Relaxed point defects in ZrCaCu2O4 (Pbcm)

Each is one defect in a periodic cell, named by the atoms that it adds and removes. Nearby atoms may have rearranged, and its site needn't be the most stable one. Unless it was free, the lattice is the bulk crystal's, which may come from another functional.

Ca in place of one O atom (Ca17Cu32O63Zr16, charge -2), loosely relaxed in r2SCAN:
128
Lattice="-6.8973 0 11.449 -6.8973 0 -11.449 -6.8973 -11.6773 0" pbc="T T T"
Cu -14.516 -11.249 -8.6
Cu -13.123 -8.424 -8.585
Cu -9.25 -2.358 -8.6
Ca -9.644 -6.04 -8.445
O -9.432 -8.014 -6.944
O -11.194 -5.316 -6.856
O -14.551 -11.243 -6.774
O -11.407 -11.043 -6.84
O -7.755 -5.249 -6.774
O -6.187 -2.51 -6.772
O -9.318 -2.351 -6.783
O -13.089 -8.314 -6.746
Zr -12.924 -10.184 -5.768
Ca -9.511 -10.141 -5.826
Zr -7.786 -1.447 -5.771
Zr -6.067 -4.372 -5.694
Zr -14.689 -7.265 -5.633
Ca -11.201 -7.264 -5.573
Ca -9.511 -4.332 -5.468
O -11.518 -3.529 -4.755
O -6.175 -0.387 -4.75
O -11.397 -9.375 -4.679
O -9.211 -6.473 -4.729
O -13.075 -6.165 -4.712
O -9.296 -0.593 -4.683
O -14.5 -9.175 -4.629
O -7.603 -3.24 -4.623
Cu -7.609 -9.115 -2.952
Cu -11.403 -9.402 -2.875
Cu -9.151 -6.51 -2.933
Cu -13.14 -6.183 -2.859
Cu -6.238 -6.197 -2.854
Cu -11.567 -3.541 -2.942
Cu -9.239 -0.587 -2.878
Cu -2.334 -0.55 -2.923
Cu -6.228 -0.404 -2.924
Cu -14.475 -9.13 -2.783
Cu -4.658 -3.563 -2.786
Cu -7.47 -3.33 -2.791
O -18.282 -9.376 -1.064
O -11.334 -9.412 -1.081
O -7.595 -9.211 -1.111
O -9.305 -6.504 -1.132
O -11.407 -3.546 -1.131
O -14.478 -3.317 -1.115
O -9.298 -0.65 -1.081
O -2.36 -0.643 -1.109
O -6.165 -0.42 -1.102
O -13.056 -6.291 -0.998
O -6.124 -6.235 -0.989
O -4.557 -3.634 -0.972
O -7.558 -3.407 -0.964
O -13.064 -0.446 -1.043
O -14.506 -9.134 -0.935
O -16.123 -6.682 -0.877
Ca -16.369 -10.274 -0.084
Zr -7.758 -7.317 -0.068
Ca -9.483 -4.419 -0.105
Ca -4.286 -1.503 -0.087
Zr -19.81 -10.259 -0.018
Zr -12.873 -10.251 0.001
Ca -9.469 -10.259 -0.023
Ca -11.136 -7.347 -0.011
Zr -12.914 -4.402 -0.021
Zr -14.666 -1.507 -0.007
Ca -11.174 -1.509 -0.024
Zr -7.73 -1.508 -0.018
Zr -14.5 -7.326 0.279
Zr -6.011 -4.414 0.33
O -14.504 -11.311 0.991
O -7.618 -11.313 1.021
O -11.349 -11.157 1.041
O -18.271 -11.14 0.99
O -12.863 -8.463 1.024
O -6.194 -8.414 1.023
O -9.243 -8.215 1.046
O -7.75 -5.531 0.988
O -14.569 -5.29 1.009
O -11.368 -5.249 1.047
O -13.051 -2.542 1.019
O -9.275 -2.386 1.04
O -6.12 -2.383 0.985
O -2.391 -2.399 1.027
O -4.244 -5.383 1.209
Cu -16.008 -8.631 2.432
Cu -14.602 -11.125 2.806
Cu -18.219 -10.951 2.795
Cu -13.672 -7.954 2.829
Cu -6.386 -2.871 2.841
Cu -11.347 -11.134 2.853
Cu -9.201 -8.243 2.865
Cu -13.897 -5.586 2.855
Cu -11.434 -5.251 2.866
Cu -7.517 -5.093 2.875
Cu -5.157 -4.881 2.873
Cu -13.132 -2.599 2.851
Cu -9.188 -2.461 2.853
O -14.546 -11.224 4.634
O -11.382 -11.072 4.662
O -12.974 -8.404 4.653
O -9.275 -8.146 4.682
O -11.405 -5.199 4.684
O -9.326 -2.362 4.662
O -6.175 -2.333 4.69
O -7.805 -5.476 4.765
Zr -14.641 -7.289 5.429
Zr -6.059 -4.352 5.403
Zr -12.927 -10.184 5.692
Ca -9.502 -10.193 5.743
Ca -11.2 -7.294 5.719
Ca -11.206 -1.442 5.688
Zr -7.785 -1.437 5.68
Ca -4.332 -1.439 5.741
Ca -9.528 -4.374 5.871
O -14.56 -9.095 6.65
O -13.109 -6.233 6.724
O -7.606 -3.311 6.676
O -9.333 -0.524 6.72
O -11.398 -9.345 6.782
O -11.46 -3.48 6.845
O -6.22 -0.359 6.759
O -9.342 -6.492 6.924
Cu -7.473 -3.314 8.501
Cu -11.446 -9.33 8.582
Cu -6.272 -0.41 8.58
Cu -9.201 -6.654 8.739
Ca -9.468 -4.448 11.241
Ca -11.232 -7.341 11.422

Ca in place of one O atom (Ca17Cu32O63Zr16, charge -4), loosely relaxed in r2SCAN:
128
Lattice="-6.8973 0 11.449 -6.8973 0 -11.449 -6.8973 -11.6773 0" pbc="T T T"
Cu -14.404 -11.3 -8.637
Ca -10.979 -9.308 -8.594
Cu -11.505 -5.353 -8.6
Cu -9.291 -2.303 -8.599
O -11.383 -11.079 -6.943
O -12.865 -8.47 -6.923
O -9.53 -8.321 -6.928
O -14.507 -11.285 -6.804
O -11.397 -5.297 -6.786
O -6.13 -2.492 -6.758
O -9.29 -2.319 -6.796
O -7.61 -5.255 -6.746
Zr -12.931 -10.192 -5.769
Zr -7.757 -1.464 -5.755
Zr -12.93 -4.417 -5.722
Ca -9.486 -4.392 -5.726
Ca -9.458 -10.237 -5.633
Ca -11.179 -7.313 -5.6
O -14.446 -9.127 -4.771
O -9.223 -6.471 -4.769
O -11.386 -9.442 -4.667
O -13.083 -6.285 -4.733
O -11.371 -3.532 -4.675
O -7.606 -3.285 -4.694
O -9.271 -0.605 -4.682
O -6.16 -0.403 -4.709
Cu -11.453 -9.493 -2.867
Cu -14.44 -9.05 -2.894
Cu -9.18 -6.409 -2.939
Cu -13.25 -6.273 -2.887
Cu -6.296 -6.242 -2.858
Cu -11.461 -3.532 -2.875
Cu -4.58 -3.472 -2.871
Cu -7.561 -3.245 -2.873
Cu -9.222 -0.607 -2.878
Cu -6.261 -0.399 -2.873
Cu -7.351 -9.39 -2.829
Cu -2.288 -0.482 -2.846
O -11.381 -9.447 -1.075
O -9.3 -6.359 -1.111
O -11.434 -3.492 -1.077
O -4.536 -3.462 -1.075
O -14.555 -3.303 -1.061
O -7.644 -3.229 -1.054
O -9.308 -0.611 -1.076
O -18.269 -9.262 -0.99
O -14.525 -9.111 -1.023
O -16.151 -6.497 -1.029
O -13.165 -6.252 -1.038
O -6.241 -6.223 -1.006
O -13.064 -0.589 -1
O -2.408 -0.547 -1.039
O -6.223 -0.38 -1.039
O -7.651 -9.001 -0.825
Ca -16.407 -10.199 -0.158
Ca -11.233 -7.282 -0.208
Ca -9.539 -4.33 -0.067
Zr -12.938 -10.177 0.029
Zr -12.972 -4.403 -0.03
Zr -6.085 -4.369 -0.007
Ca -11.217 -1.453 -0.006
Zr -0.884 -1.465 0.001
Ca -4.32 -1.424 -0.02
Ca -9.517 -10.181 0.113
Zr -7.789 -1.424 0.054
Zr -14.709 -7.29 0.296
Zr -7.909 -7.21 0.254
O -7.629 -11.289 0.993
O -12.96 -8.359 0.988
O -9.554 -8.125 1.03
O -14.583 -5.27 0.978
O -11.434 -5.262 1.028
O -7.699 -5.172 1.002
O -4.518 -5.193 1.038
O -6.177 -2.45 1.032
O -2.451 -2.336 1.046
O -14.564 -11.23 1.073
O -18.295 -11.061 1.095
O -11.454 -11.096 1.129
O -13.082 -2.546 1.056
O -9.34 -2.294 1.068
O -16.403 -8.305 1.163
Cu -6.487 -8.07 2.399
Cu -8.9 -7.917 2.819
Cu -7.525 -5.964 2.816
Cu -14.317 -5.787 2.842
Cu -11.504 -5.342 2.847
Cu -11.73 -0.217 2.786
Cu -14.452 -11.273 2.919
Cu -13.237 -8.025 2.905
Cu -15.578 -7.756 2.853
Cu -13.026 -2.433 2.869
Cu -6.185 -2.384 2.856
Cu -9.371 -2.237 2.871
Cu -11.544 -11.144 2.953
O -9.377 -8.239 4.648
O -14.511 -11.248 4.75
O -11.381 -5.26 4.66
O -7.614 -5.277 4.669
O -6.151 -2.534 4.669
O -9.318 -2.318 4.669
O -11.461 -11.078 4.767
O -12.939 -8.419 4.795
Zr -14.658 -7.336 5.4
Zr -7.73 -7.297 5.354
Ca -9.511 -10.21 5.714
Zr -12.917 -4.43 5.739
Ca -9.472 -4.392 5.745
Ca -4.307 -1.463 5.717
Zr -7.723 -1.446 5.708
Ca -11.147 -7.316 5.805
Ca -11.172 -1.45 5.751
Zr -12.925 -10.186 6.059
O -14.644 -9.032 6.691
O -9.155 -6.468 6.729
O -13.092 -6.252 6.745
O -11.369 -3.501 6.78
O -7.614 -3.326 6.758
O -9.278 -0.624 6.802
O -6.163 -0.572 6.767
O -11.248 -9.318 6.852
Cu -13.234 -11.534 8.599
Cu -11.807 -9.558 8.631
Cu -9.093 -6.494 8.573
Cu -7.57 -3.395 8.576
Zr -12.993 -10.263 11.144
Ca -11.22 -7.236 11.364
Ca -9.529 -4.369 11.361

Ca in place of one O atom (Ca17Cu32O63Zr16, charge +3, atomic moments summing to 0.5 μB), loosely relaxed in r2SCAN:
128
Lattice="-6.8973 0 11.449 -6.8973 0 -11.449 -6.8973 -11.6773 0" pbc="T T T"
Cu -14.51 -11.269 -8.602
Cu -13.09 -8.357 -8.591
Cu -9.202 -2.429 -8.595
Ca -9.608 -6.07 -8.4
O -9.33 -7.954 -7.012
O -7.752 -5.419 -6.865
O -11.299 -5.254 -6.886
O -14.538 -11.254 -6.782
O -11.38 -11.029 -6.82
O -13.075 -8.332 -6.763
O -6.183 -2.509 -6.781
O -9.3 -2.389 -6.79
Zr -12.93 -10.216 -5.751
Zr -7.795 -1.438 -5.764
Ca -9.524 -10.193 -5.71
Zr -7.776 -7.286 -5.732
Zr -6.04 -4.351 -5.741
Ca -11.244 -7.294 -5.643
Ca -9.508 -4.325 -5.501
O -11.414 -9.351 -4.665
O -14.522 -9.154 -4.691
O -9.316 -6.471 -4.667
O -13.081 -6.204 -4.733
O -11.467 -3.508 -4.678
O -7.604 -3.292 -4.686
O -9.329 -0.604 -4.721
O -6.184 -0.394 -4.715
Cu -11.459 -9.322 -2.86
Cu -14.473 -9.092 -2.86
Cu -7.589 -9.127 -2.883
Cu -9.201 -6.489 -2.857
Cu -13.124 -6.235 -2.912
Cu -6.28 -6.238 -2.882
Cu -11.51 -3.484 -2.869
Cu -4.592 -3.519 -2.864
Cu -7.511 -3.317 -2.861
Cu -9.242 -0.647 -2.923
Cu -2.332 -0.61 -2.874
Cu -6.223 -0.436 -2.878
O -18.285 -9.369 -1.076
O -11.413 -9.348 -1.053
O -7.592 -9.184 -1.051
O -9.286 -6.467 -1.053
O -12.986 -6.233 -1.075
O -4.493 -3.575 -1.053
O -11.4 -3.527 -1.062
O -9.281 -0.675 -1.115
O -2.398 -0.632 -1.066
O -14.541 -9.16 -1.018
O -6.176 -6.231 -1.046
O -14.474 -3.359 -1.05
O -7.555 -3.375 -1.031
O -13.049 -0.425 -1.038
O -6.152 -0.423 -1.042
O -16.201 -6.613 -0.946
Ca -16.39 -10.306 -0.173
Zr -14.448 -7.262 -0.161
Ca -4.407 -7.314 -0.128
Ca -9.467 -4.388 -0.058
Zr -19.803 -10.25 0.012
Zr -12.896 -10.269 -0.003
Ca -9.488 -10.24 -0.041
Ca -11.125 -7.328 0.049
Zr -7.77 -7.338 -0.015
Zr -12.879 -4.332 0.047
Ca -11.17 -1.471 0.002
Zr -7.759 -1.503 -0.034
Ca -4.271 -1.499 0.004
Zr -5.989 -4.408 0.051
O -14.548 -11.295 0.995
O -7.613 -11.3 1.021
O -18.224 -11.072 1.027
O -11.386 -11.106 1.048
O -13.079 -8.351 1.024
O -6.148 -8.368 1.027
O -7.62 -5.464 1.038
O -13.042 -2.513 1.036
O -6.147 -2.532 1.032
O -2.357 -2.408 1.042
O -9.264 -2.345 1.05
O -9.263 -8.207 1.063
O -14.538 -5.511 1.071
O -11.35 -5.252 1.059
O -4.383 -5.331 1.151
Cu -14.624 -11.143 2.823
Cu -18.117 -10.92 2.829
Cu -15.962 -8.951 2.788
Cu -13.218 -8.433 2.845
Cu -13.927 -5.124 2.838
Cu -5.175 -4.918 2.84
Cu -6.228 -2.584 2.849
Cu -11.449 -11.09 2.852
Cu -9.242 -8.195 2.868
Cu -7.627 -5.433 2.861
Cu -11.406 -5.206 2.863
Cu -13.134 -2.604 2.855
Cu -9.242 -2.355 2.859
O -14.57 -11.252 4.656
O -11.425 -11.063 4.652
O -13.111 -8.349 4.667
O -9.319 -8.142 4.67
O -7.672 -5.43 4.681
O -11.398 -5.229 4.664
O -6.192 -2.497 4.659
O -9.308 -2.338 4.664
Zr -6.031 -4.37 5.645
Zr -12.942 -10.221 5.716
Ca -9.521 -10.208 5.729
Ca -11.211 -7.288 5.721
Zr -7.804 -7.302 5.734
Zr -7.805 -1.45 5.724
Ca -4.316 -1.454 5.674
Ca -11.209 -1.441 5.69
Ca -9.513 -4.376 5.788
O -14.578 -9.128 6.725
O -13.128 -6.222 6.719
O -7.598 -3.329 6.733
O -6.2 -0.396 6.739
O -11.439 -9.335 6.766
O -9.304 -6.455 6.847
O -11.443 -3.505 6.775
O -9.32 -0.579 6.767
Cu -11.46 -9.32 8.57
Cu -7.519 -3.321 8.568
Cu -6.232 -0.451 8.576
Cu -9.206 -6.576 8.659
Ca -9.465 -4.405 11.308
Zr -7.771 -1.473 11.419

Ca in place of one O atom (Ca17Cu32O63Zr16, charge +1, atomic moments summing to 0.8 μB), loosely relaxed in r2SCAN:
128
Lattice="-6.8973 0 11.449 -6.8973 0 -11.449 -6.8973 -11.6773 0" pbc="T T T"
Cu -14.49 -11.248 -8.6
Cu -13.131 -8.424 -8.581
Cu -9.209 -2.411 -8.593
Ca -9.632 -6.031 -8.422
O -9.293 -7.955 -7.027
O -11.222 -5.297 -6.876
O -14.554 -11.253 -6.775
O -11.433 -11.063 -6.846
O -13.084 -8.325 -6.751
O -7.718 -5.385 -6.829
O -6.181 -2.518 -6.771
O -9.305 -2.378 -6.783
Zr -12.936 -10.203 -5.752
Zr -7.793 -7.292 -5.774
Zr -7.79 -1.442 -5.763
Zr -6.046 -4.353 -5.679
Ca -4.31 -1.438 -5.744
Ca -11.227 -7.286 -5.63
Ca -9.514 -4.321 -5.477
O -11.385 -9.376 -4.693
O -14.524 -9.163 -4.674
O -9.297 -6.466 -4.668
O -13.076 -6.17 -4.737
O -11.5 -3.518 -4.734
O -9.309 -0.596 -4.695
O -6.184 -0.392 -4.731
O -7.605 -3.271 -4.634
Cu -11.423 -9.393 -2.881
Cu -7.62 -9.171 -2.924
Cu -9.193 -6.496 -2.868
Cu -13.137 -6.201 -2.891
Cu -11.545 -3.527 -2.925
Cu -9.23 -0.614 -2.892
Cu -2.336 -0.561 -2.917
Cu -6.225 -0.416 -2.904
Cu -14.497 -9.147 -2.84
Cu -6.237 -6.192 -2.826
Cu -4.65 -3.572 -2.792
Cu -7.475 -3.339 -2.797
O -18.276 -9.372 -1.065
O -11.378 -9.396 -1.079
O -7.603 -9.198 -1.086
O -9.286 -6.482 -1.075
O -11.406 -3.559 -1.11
O -14.478 -3.357 -1.087
O -9.29 -0.659 -1.093
O -2.379 -0.645 -1.103
O -6.145 -0.427 -1.078
O -14.526 -9.159 -0.993
O -13.059 -6.274 -1.038
O -6.131 -6.231 -0.97
O -4.532 -3.629 -0.98
O -7.541 -3.404 -0.968
O -13.062 -0.45 -1.048
O -16.168 -6.646 -0.938
Ca -16.387 -10.297 -0.088
Ca -9.472 -4.409 -0.07
Zr -19.811 -10.263 -0.023
Zr -12.882 -10.281 -0.011
Ca -9.48 -10.253 -0.032
Zr -14.522 -7.33 0.036
Ca -11.136 -7.333 -0.014
Zr -7.758 -7.335 -0.028
Ca -4.355 -7.344 -0.016
Zr -12.894 -4.392 -0.009
Ca -11.174 -1.499 -0.027
Zr -7.747 -1.514 -0.041
Ca -4.274 -1.513 -0.045
Zr -5.98 -4.422 0.266
O -14.513 -11.308 0.981
O -7.621 -11.316 1.018
O -18.268 -11.127 0.998
O -11.368 -11.134 1.045
O -12.95 -8.386 1.01
O -6.179 -8.414 1.035
O -7.699 -5.497 1.029
O -13.047 -2.55 1.022
O -9.271 -2.366 1.046
O -6.136 -2.434 1.019
O -2.366 -2.41 1.039
O -9.263 -8.211 1.055
O -14.531 -5.447 1.094
O -11.364 -5.254 1.055
O -4.281 -5.369 1.24
Cu -15.796 -8.579 2.388
Cu -14.537 -11.114 2.798
Cu -18.341 -11.049 2.796
Cu -13.171 -8.43 2.828
Cu -11.445 -11.077 2.854
Cu -9.24 -8.189 2.866
Cu -7.602 -5.275 2.872
Cu -11.418 -5.188 2.867
Cu -13.929 -5.11 2.864
Cu -5.226 -4.839 2.88
Cu -6.273 -2.655 2.854
Cu -13.123 -2.589 2.853
Cu -9.238 -2.418 2.858
O -14.546 -11.235 4.627
O -11.407 -11.053 4.658
O -13.084 -8.324 4.659
O -9.306 -8.133 4.676
O -7.751 -5.44 4.72
O -11.412 -5.196 4.681
O -6.186 -2.382 4.682
O -9.321 -2.343 4.666
Zr -6.036 -4.352 5.481
Ca -16.424 -10.162 5.571
Zr -12.945 -10.205 5.694
Ca -9.52 -10.195 5.739
Ca -11.213 -7.276 5.723
Zr -7.805 -1.438 5.718
Ca -4.32 -1.438 5.717
Zr -7.801 -7.278 5.773
Ca -9.517 -4.367 5.838
O -14.596 -9.14 6.685
O -7.596 -3.31 6.694
O -9.333 -0.508 6.725
O -6.211 -0.357 6.747
O -11.443 -9.328 6.772
O -13.124 -6.216 6.761
O -11.448 -3.493 6.839
O -9.336 -6.47 6.87
Cu -7.482 -3.325 8.521
Cu -11.456 -9.328 8.578
Cu -6.268 -0.41 8.576
Cu -9.237 -6.634 8.675
Ca -9.467 -4.433 11.292
Zr -7.77 -1.496 11.419

Ca in place of one O atom (Ca17Cu32O63Zr16, charge -1, atomic moments summing to 0.6 μB), loosely relaxed in r2SCAN:
128
Lattice="-6.8973 0 11.449 -6.8973 0 -11.449 -6.8973 -11.6773 0" pbc="T T T"
Cu -14.513 -11.25 -8.602
Cu -13.132 -8.426 -8.581
Cu -9.24 -2.362 -8.603
Ca -9.636 -6.042 -8.434
O -9.374 -7.991 -6.965
O -11.191 -5.322 -6.862
O -14.561 -11.25 -6.777
O -11.426 -11.056 -6.844
O -7.729 -5.346 -6.819
O -6.191 -2.526 -6.773
O -9.314 -2.364 -6.789
O -13.093 -8.326 -6.744
Zr -12.939 -10.197 -5.759
Zr -7.793 -1.446 -5.77
Zr -6.054 -4.365 -5.681
Ca -11.219 -7.273 -5.594
Ca -9.523 -4.329 -5.481
O -11.514 -3.527 -4.752
O -6.179 -0.399 -4.75
O -11.394 -9.384 -4.69
O -9.246 -6.47 -4.679
O -13.073 -6.171 -4.725
O -9.3 -0.598 -4.683
O -14.51 -9.177 -4.638
O -7.608 -3.264 -4.634
Cu -11.406 -9.411 -2.882
Cu -7.605 -9.169 -2.935
Cu -9.188 -6.498 -2.881
Cu -13.128 -6.189 -2.876
Cu -11.56 -3.552 -2.939
Cu -9.232 -0.593 -2.878
Cu -2.328 -0.549 -2.929
Cu -6.224 -0.407 -2.925
Cu -14.478 -9.148 -2.795
Cu -6.233 -6.176 -2.828
Cu -4.659 -3.576 -2.788
Cu -7.469 -3.339 -2.795
O -18.279 -9.375 -1.067
O -11.346 -9.403 -1.085
O -7.595 -9.208 -1.098
O -9.303 -6.495 -1.092
O -11.399 -3.55 -1.126
O -14.48 -3.334 -1.104
O -9.294 -0.651 -1.083
O -2.359 -0.64 -1.115
O -13.061 -0.45 -1.053
O -6.155 -0.405 -1.102
O -14.515 -9.144 -0.95
O -13.056 -6.286 -1.018
O -6.128 -6.233 -0.968
O -4.547 -3.634 -0.974
O -7.553 -3.401 -0.968
O -16.132 -6.678 -0.889
Ca -16.378 -10.284 -0.09
Ca -9.469 -4.413 -0.088
Ca -4.281 -1.506 -0.087
Zr -19.81 -10.262 -0.026
Zr -12.87 -10.257 -0.006
Ca -9.472 -10.251 -0.033
Ca -11.132 -7.34 -0.011
Zr -7.757 -7.317 -0.03
Zr -12.901 -4.401 -0.04
Zr -14.661 -1.502 -0.02
Ca -11.172 -1.501 -0.028
Zr -7.729 -1.51 -0.024
Zr -14.502 -7.335 0.197
Zr -6.003 -4.405 0.335
O -14.503 -11.3 0.979
O -7.619 -11.316 1.017
O -18.27 -11.136 0.993
O -11.351 -11.146 1.041
O -12.882 -8.424 1.019
O -6.185 -8.42 1.032
O -7.74 -5.523 1.006
O -14.548 -5.343 1.039
O -11.368 -5.243 1.05
O -13.047 -2.554 1.015
O -9.275 -2.375 1.04
O -6.121 -2.37 0.986
O -2.379 -2.397 1.026
O -9.255 -8.221 1.059
O -4.24 -5.386 1.224
Cu -15.906 -8.599 2.419
Cu -14.571 -11.118 2.793
Cu -18.28 -11.004 2.795
Cu -13.526 -8.026 2.815
Cu -13.882 -5.45 2.84
Cu -6.377 -2.868 2.839
Cu -13.127 -2.597 2.849
Cu -11.361 -11.112 2.851
Cu -9.224 -8.22 2.874
Cu -11.412 -5.211 2.866
Cu -7.502 -5.09 2.882
Cu -5.171 -4.87 2.877
Cu -9.197 -2.457 2.852
O -14.545 -11.22 4.62
O -11.389 -11.058 4.655
O -13.036 -8.339 4.655
O -9.293 -8.143 4.689
O -11.409 -5.198 4.683
O -9.33 -2.359 4.659
O -6.18 -2.323 4.687
O -7.802 -5.472 4.759
Zr -6.06 -4.345 5.403
Ca -16.42 -10.161 5.596
Zr -14.675 -7.301 5.575
Zr -12.935 -10.189 5.673
Ca -11.208 -7.283 5.726
Ca -11.206 -1.443 5.687
Zr -7.791 -1.441 5.68
Ca -4.329 -1.44 5.734
Ca -9.512 -10.194 5.75
Zr -7.796 -7.261 5.802
Ca -9.517 -4.373 5.863
O -14.579 -9.127 6.672
O -7.605 -3.304 6.683
O -9.335 -0.519 6.715
O -6.22 -0.339 6.745
O -11.429 -9.336 6.774
O -13.122 -6.219 6.753
O -11.457 -3.489 6.841
O -9.348 -6.489 6.917
Cu -7.474 -3.322 8.509
Cu -11.455 -9.329 8.579
Cu -6.273 -0.406 8.571
Cu -9.226 -6.658 8.728
Ca -9.473 -4.443 11.261
Ca -11.244 -7.34 11.423

Ca in place of one O atom (Ca17Cu32O63Zr16, charge -3, atomic moments summing to 0.6 μB), loosely relaxed in r2SCAN:
128
Lattice="-6.8973 0 11.449 -6.8973 0 -11.449 -6.8973 -11.6773 0" pbc="T T T"
Cu -14.661 -11.27 -8.609
Cu -13.083 -8.345 -8.582
Cu -9.239 -2.35 -8.6
Ca -9.63 -6.048 -8.42
O -11.496 -11.074 -6.944
O -9.45 -7.894 -6.893
O -14.598 -11.243 -6.782
O -11.203 -5.309 -6.837
O -7.738 -5.275 -6.782
O -6.197 -2.522 -6.775
O -9.311 -2.356 -6.785
O -13.083 -8.287 -6.746
Zr -12.898 -10.202 -5.844
Zr -7.785 -1.434 -5.769
Zr -6.061 -4.363 -5.679
Zr -14.686 -7.271 -5.632
Ca -11.199 -7.25 -5.523
Ca -9.513 -4.32 -5.467
O -6.179 -0.382 -4.767
O -11.374 -9.4 -4.738
O -9.202 -6.434 -4.668
O -13.089 -6.16 -4.703
O -11.51 -3.519 -4.742
O -9.297 -0.607 -4.672
O -14.498 -9.16 -4.625
O -7.601 -3.242 -4.623
Cu -7.637 -9.163 -2.962
Cu -2.356 -0.546 -2.95
Cu -11.395 -9.428 -2.931
Cu -9.17 -6.495 -2.88
Cu -13.154 -6.211 -2.855
Cu -11.56 -3.528 -2.93
Cu -9.241 -0.608 -2.867
Cu -6.219 -0.409 -2.938
Cu -14.504 -9.124 -2.778
Cu -6.233 -6.186 -2.841
Cu -4.657 -3.571 -2.793
Cu -7.465 -3.337 -2.788
O -11.368 -9.42 -1.127
O -7.6 -9.205 -1.121
O -9.322 -6.513 -1.09
O -11.403 -3.544 -1.117
O -14.484 -3.341 -1.107
O -9.298 -0.673 -1.068
O -2.367 -0.667 -1.137
O -6.139 -0.436 -1.121
O -18.276 -9.401 -1.042
O -13.053 -6.301 -0.997
O -6.127 -6.249 -0.979
O -4.543 -3.648 -0.981
O -7.543 -3.417 -0.963
O -13.07 -0.468 -1.044
O -14.542 -9.155 -0.92
O -16.124 -6.673 -0.89
Ca -9.474 -10.261 -0.095
Zr -7.756 -7.343 -0.055
Ca -9.467 -4.423 -0.099
Ca -4.28 -1.517 -0.094
Zr -19.794 -10.294 0.032
Ca -16.385 -10.329 -0.019
Zr -12.884 -10.278 0.021
Ca -18.122 -7.353 -0.019
Ca -11.146 -7.368 0.001
Zr -12.91 -4.42 -0.031
Zr -14.669 -1.509 -0.024
Ca -11.177 -1.508 0.019
Zr -7.709 -1.495 0.004
Zr -14.518 -7.35 0.269
Zr -6.006 -4.422 0.332
O -14.422 -11.362 0.999
O -7.668 -11.325 1.013
O -18.361 -11.181 1.05
O -11.316 -11.153 1.029
O -12.875 -8.473 1.034
O -6.189 -8.416 1.035
O -9.248 -8.249 1.049
O -7.745 -5.543 0.997
O -14.547 -5.311 1.031
O -13.066 -2.567 1.021
O -9.265 -2.398 1.045
O -6.102 -2.397 0.99
O -2.388 -2.408 1.028
O -11.361 -5.25 1.054
O -4.251 -5.385 1.218
Cu -16.039 -8.657 2.385
Cu -11.253 -11.128 2.845
Cu -15.097 -10.857 2.792
Cu -17.547 -10.556 2.765
Cu -13.768 -7.988 2.839
Cu -6.367 -2.918 2.84
Cu -9.197 -8.264 2.869
Cu -13.873 -5.539 2.86
Cu -11.413 -5.206 2.872
Cu -7.514 -5.106 2.88
Cu -5.179 -4.923 2.886
Cu -13.169 -2.644 2.851
Cu -9.182 -2.455 2.855
O -14.456 -11.273 4.617
O -12.998 -8.375 4.639
O -11.349 -11.059 4.653
O -9.28 -8.152 4.687
O -11.399 -5.189 4.692
O -9.317 -2.363 4.66
O -6.167 -2.337 4.682
O -7.81 -5.473 4.768
Zr -6.066 -4.341 5.41
Ca -16.418 -10.145 5.462
Zr -14.661 -7.299 5.497
Zr -12.934 -10.197 5.65
Ca -11.205 -1.416 5.64
Ca -11.209 -7.299 5.72
Zr -7.773 -1.405 5.662
Ca -4.325 -1.44 5.728
Ca -9.505 -10.185 5.792
Ca -9.511 -4.359 5.882
O -14.584 -9.125 6.635
O -13.101 -6.219 6.74
O -7.593 -3.302 6.686
O -9.337 -0.499 6.688
O -11.423 -9.341 6.795
O -11.456 -3.46 6.835
O -6.187 -0.359 6.761
O -9.353 -6.488 6.918
Cu -7.472 -3.323 8.509
Cu -11.45 -9.338 8.598
Cu -6.245 -0.44 8.579
Cu -9.199 -6.654 8.731
Ca -9.472 -4.459 11.263
